Relaxed surfaces of In2Te2Se (Imm2)

Miller indices refer to the conventional cell with roughly a = 4.3 Å, b = 12.8 Å, c = 6.1 Å. A slab's termination, or an adsorbate's site, needn't be the most stable one. Unless it was free, the lattice is the bulk crystal's, which may come from another functional.

A (130) slab (10 In, 5 Se and 10 Te atoms), relaxed in r2SCAN+rVV10:
25
Lattice="6.0092 0 0 -3.0046 9.1853 0 0 0 29.4124" pbc="T T F"
Te 1.415 7.876 8.294
Te 1.386 1.623 8.372
Se -1.292 5.075 8.654
In 3.65 2.889 9.166
In 2.83 6.253 9.955
In -0.316 9.018 10.074
Se 4.357 1.561 11.391
Te 1.094 4.455 11.413
Te -1.978 7.855 11.98
In 2.917 3.006 13.011
In -0.061 6.235 13.272
Te 1.16 1.383 14.534
Se 1.514 7.632 14.706
Te 4.164 4.695 14.879
In -0.061 9.029 16.14
In -0.088 3.072 16.402
Te -1.978 7.409 17.433
Te 4.099 1.624 17.999
Se 1.352 4.518 18.021
In -0.316 6.246 19.338
In 2.83 9.011 19.458
In 0.646 3.19 20.246
Se 1.713 1.004 20.758
Te 4.391 4.456 21.041
Te 1.415 7.388 21.119

A (103) slab (12 In, 6 Se and 12 Te atoms), relaxed in r2SCAN+rVV10 with the first 13 atoms held:
30
Lattice="9.6643 0 0 1.0621 9.6057 0 0 0 25.627" pbc="T T F"
Te 6.808 3.537 10.811
Te 4.264 6.378 10.811
Se 0.048 0.043 11.176
In 4.816 1.65 11.557
In 2.169 4.606 11.557
Te 9.76 6.181 12.631
Te 7.216 9.022 12.631
Se 3 2.687 12.996
In 7.769 4.294 13.377
In 5.122 7.25 13.377
Te 9.107 2.061 14.451
Te 3.049 8.825 14.451
Se 5.953 5.331 14.816
Te 7.894 1.338 7.163
Te 2.198 7.699 7.163
In 9.911 6.314 8.373
In 7.365 9.157 8.373
Se 7.466 6.686 8.825
Te 3.895 0.864 8.973
Te 1.287 3.777 8.973
In 8.878 1.949 9.692
In 2.913 8.61 9.692
In 6.974 0.276 15.25
In 1.041 6.902 15.25
Se 8.845 7.921 16.609
In 3.046 0.416 16.724
In 0.749 2.982 16.724
Te 5.306 1.828 16.788
Te 2.4 5.073 16.788
Se 1.15 1.03 18.284

A (141) slab (12 In, 6 Se and 12 Te atoms), relaxed in r2SCAN+rVV10 with the first 15 atoms held:
30
Lattice="7.4252 0 0 1.4115 9.5606 0 0 0 29.1721" pbc="T T F"
Se 7.562 1.916 11.643
In 5.13 8.219 11.931
In 6.281 3.941 12.481
Te 2.374 7.759 12.456
Te 3.524 3.376 12.892
Se 6.412 8.87 14.023
In 2.568 5.613 14.311
Te 7.237 5.153 14.836
In 3.719 1.335 14.861
Te 0.962 0.77 15.272
Se 3.85 6.264 16.404
In 7.431 3.006 16.691
Te 4.675 2.546 17.217
In 2.568 8.289 17.241
Te 7.237 7.724 17.652
Te 6.953 3.17 7.804
Te 1.431 8.603 8.169
In 6.073 1.11 9.41
In 1.626 2.731 9.518
Te 3.39 0.369 9.637
Se 3.208 4.702 9.569
In 1.54 6.586 9.967
Te 6.239 5.989 10.556
Se 1.248 3.652 18.944
In 4.566 0.362 19.025
In 7.721 6.017 19.686
Te 3.42 9.185 19.722
In 6.957 2.877 20.771
Se 5.736 0.803 21.299
Te 6.674 5.286 22.064

A (110) slab (8 In, 4 Se and 8 Te atoms), relaxed in r2SCAN+rVV10:
20
Lattice="6.0092 0 0 -3.0046 6.8061 0 0 0 29.6448" pbc="T T F"
Te 1.325 3.496 7.005
Se 4.538 0.917 8.345
In 0.337 5.536 8.466
In 2.888 2.698 9.133
Te -1.865 5.077 10.135
Te 1.15 1.871 11.262
In -0.068 4.234 12.184
Se 1.527 6.147 12.7
In 2.943 1.215 13.351
Te 4.128 3.606 14.258
Te 1.123 0.405 15.386
In -0.062 2.796 16.294
Se 1.527 4.67 16.945
In -0.068 6.583 17.46
Te 4.154 2.14 18.383
Te -1.865 5.74 19.509
In -0.117 1.313 20.512
In 0.337 5.281 21.179
Se 1.534 3.093 21.299
Te 4.33 0.515 22.64

A (112) slab (12 In, 6 Se and 12 Te atoms), relaxed in r2SCAN+rVV10 with the first 12 atoms held:
30
Lattice="7.4398 0 0 -2.4559 9.347 0 0 0 28.3894" pbc="T T F"
Se 3.767 9.077 11.499
Te 0.425 7.15 12.03
In -1.018 4.712 12.275
Te 3.729 5.388 12.749
In 2.421 2.879 13.022
Se 0.062 3.118 13.929
Te 4.159 1.192 14.46
In 0.26 8.101 14.705
Te 5.008 8.777 15.179
In 3.699 6.268 15.452
Se 1.34 6.507 16.359
Te 5.437 4.581 16.89
Te 4.932 0.375 7.198
In 1.212 7.516 8.113
Te -1.548 7.949 8.052
Se 2.159 5.239 8.514
In 4.421 5.907 9.437
Te 6.372 3.852 9.552
In 5.119 1.314 9.814
Te 2.428 2.075 10.302
In -1.27 8.979 10.727
In 4.087 2.134 17.215
Te 1.357 2.698 17.487
In 0.062 0.176 18.033
Se 5.043 0.329 18.682
Te -0.698 7.968 19.483
In 5.195 5.673 19.598
In 1.117 4.191 19.848
Te 2.707 6.175 20.659
Se 6.314 3.722 20.848

A (143) slab (28 In, 14 Se and 28 Te atoms), relaxed in r2SCAN+rVV10 with the first 28 atoms held:
70
Lattice="14.3988 0 0 1.4558 14.8081 0 0 0 25.4353" pbc="T T F"
Te 4.195 7.17 10.63
Te 4.923 14.574 10.63
In 4.688 4.416 10.952
In 5.416 11.82 10.952
In 0.725 0.066 11.318
In 1.453 7.47 11.318
Se 14.463 2.501 11.596
Se 15.191 9.905 11.596
Te 11.395 4.877 11.925
Te 12.123 12.281 11.925
Te 7.431 0.661 12.215
Te 8.159 8.065 12.215
In 8.652 5.311 12.537
In 9.38 12.715 12.537
In 4.688 0.961 12.903
In 5.416 8.365 12.903
Se 4.028 3.396 13.181
Se 4.755 10.8 13.181
Te 0.96 5.772 13.51
Te 1.687 13.176 13.51
Te 11.395 1.556 13.8
Te 12.123 8.96 13.8
In 12.616 6.206 14.122
In 13.344 13.61 14.122
In 8.652 1.856 14.488
In 9.38 9.26 14.488
Se 7.991 4.291 14.766
Se 8.719 11.695 14.766
Te 13.949 2.368 7.197
Te 10.713 5.348 7.64
Te 11.14 12.332 7.566
Se 7.794 8.538 7.851
Se 6.117 1.147 8.055
In 9.431 14.473 8.135
In 11.642 2.782 8.482
Te 3.622 3.364 8.628
Te 4.41 10.629 8.63
In 8.332 6.293 8.827
In 9.66 9.949 8.951
Te 15.462 13.591 8.963
Te 14.726 6.243 9.061
In 0.994 3.429 9.38
Se 10.089 1.155 9.65
In 12.728 13.643 9.555
In 12.064 6.636 9.817
In 2.033 11.061 9.787
Se 11.857 9.169 9.882
Te 8.131 12.046 10.115
Te 7.472 4.081 10.228
Te 5.664 14.108 15.117
Te 4.867 6.747 15.153
Te 0.87 2.448 15.284
In 2.088 7.293 15.639
Te 1.262 9.954 15.604
In 2.906 14.552 15.685
In 12.501 2.586 16.164
Se 11.978 5.085 16.356
Se 13.602 13.123 16.649
In 5.542 1.169 16.73
Te 8.966 7.764 16.771
In 6.353 8.464 16.79
In 12.544 9.899 16.821
Te 8.194 0.692 16.96
In 2.257 3.843 17.229
In 3.082 11.162 17.24
Te 11.737 0.504 17.914
Se 1.522 6.162 17.86
Se 2.722 13.547 18.009
Te 4.518 3.02 18.432
Te 5.418 10.399 18.394

A (161) slab (12 In, 6 Se and 12 Te atoms), relaxed in r2SCAN+rVV10 with the first 12 atoms held:
30
Lattice="7.4252 0 0 -3.4516 12.3978 0 0 0 26.9078" pbc="T T F"
Se 2.699 5.232 11.184
Te 3.524 1.427 11.268
In 1.417 7.058 12.395
Te -1.339 6.425 12.69
In 0.267 11.362 12.677
Se 0.137 2.217 13.02
Te -2.489 10.81 13.104
In 6.281 4.043 14.231
Te 3.524 3.41 14.526
In -2.295 8.347 14.512
Te 2.374 7.795 14.94
Se 1.549 11.599 14.856
Te 2.428 6.119 7.142
Te 5.961 3.99 8.989
Te 0.116 0.152 9.054
In 1.002 5.083 9.136
In 4.259 6.321 9.216
Se -1.817 8.431 9.4
In 4.052 10.197 10.414
In 6.205 1.685 10.92
Te 1.345 9.415 10.867
In 3.385 0.926 15.644
In 2.258 5.161 16.313
Te -0.406 4.815 16.792
Se -1.348 8.714 16.943
Te 1.271 1.127 17.335
In -2.699 10.915 17.489
In 3.896 7.68 18.134
Se 3.538 5.295 18.581
Te 2.624 9.938 18.911

A (161) slab (18 In, 9 Se and 18 Te atoms), relaxed in r2SCAN+rVV10 with the first 13 atoms held:
45
Lattice="7.4252 0 0 -3.4516 12.3978 0 0 0 32.4146" pbc="T T F"
In 6.281 4.043 14.231
Te 3.524 3.41 14.526
In -2.295 8.347 14.512
Te 2.374 7.795 14.94
Se 1.549 11.599 14.856
In 3.719 1.028 16.067
In 2.568 5.332 16.348
Te 0.962 0.395 16.361
Se -1.013 8.584 16.691
Te -0.188 4.78 16.775
In -2.295 10.411 17.902
In 0.006 2.317 18.184
Te 2.374 9.778 18.197
Te 2.181 6.558 7.204
Te 5.753 4.045 8.942
Te 0.131 0.194 9.111
In 0.651 5.427 9.068
In 4.016 6.344 9.284
Se -1.867 8.336 9.569
In 4.12 10.256 10.532
Te 1.344 9.575 10.818
In 6.213 1.788 10.93
Se 2.343 5.254 11.119
Te 3.503 1.486 11.233
In 1.316 7.284 12.384
In 0.271 11.544 12.618
Te -1.373 6.413 12.719
Se 0.273 2.409 12.951
Te -2.428 10.821 13.196
Se 3.705 5.536 18.646
Te 4.629 1.837 18.66
Te -0.276 6.9 19.787
In 2.552 7.44 19.873
In 1.342 11.718 19.871
Te -1.363 11.145 20.513
Se 0.881 2.47 20.613
In -0.521 4.492 21.098
In -1.456 8.51 21.764
Se 2.389 12.098 22.296
Te 3.336 8.156 22.408
Te 4.775 4.54 22.794
In 4.519 1.877 22.966
In 0.291 10.998 23.53
Se -0.078 8.59 23.955
Te 2.514 0.82 24.485

A (031) slab (20 In, 10 Se and 20 Te atoms), relaxed in r2SCAN+rVV10 with the first 26 atoms held:
50
Lattice="8.7233 0 0 2.1808 11.0822 0 0 0 31.8196" pbc="T T F"
Te 2.181 6.052 12.77
Te 6.542 6.052 12.77
Te 4.362 2.076 13.164
Te 8.723 2.076 13.164
Se 4.362 9.933 13.201
Se 8.723 9.933 13.201
In 4.362 7.49 13.894
In 8.723 7.49 13.894
In 2.181 3.604 14.162
In 6.542 3.604 14.162
Te 2.181 10.94 16.266
Te 6.542 10.94 16.266
Se 2.181 3.738 16.697
Se 6.542 3.738 16.697
Te 4.362 6.964 16.66
Te 8.723 6.964 16.66
In 2.181 1.295 17.39
In 6.542 1.295 17.39
In 2.181 8.492 17.658
In 6.542 8.492 17.658
Te 4.362 4.745 19.762
Te 8.723 4.745 19.762
Te 2.181 0.769 20.156
Te 6.542 0.769 20.156
Se 2.181 8.626 20.193
Se 6.542 8.626 20.193
In 8.789 6.714 7.78
Te 2.165 0.837 9.253
Te 6.395 1.324 9.303
Te 2.028 8.642 9.254
Se 3.188 4.777 9.371
Te 6.528 8.304 9.452
Se 9.582 4.774 9.866
In 8.801 2.315 10.35
In 4.08 2.552 10.396
In 8.597 9.736 10.645
In 4.294 9.451 10.697
In 2.193 6.173 20.907
In 6.527 6.173 20.903
In 4.359 2.324 21.094
In 8.727 2.332 21.106
Se 4.393 2.278 23.648
Se 8.683 2.252 23.657
Te 6.357 5.817 23.657
Te 2.364 5.877 23.669
Te 4.345 8.991 23.726
In 2.355 10.849 23.698
In 6.315 10.874 23.701
In 8.706 7.095 23.858
Te 8.697 9.721 24.809
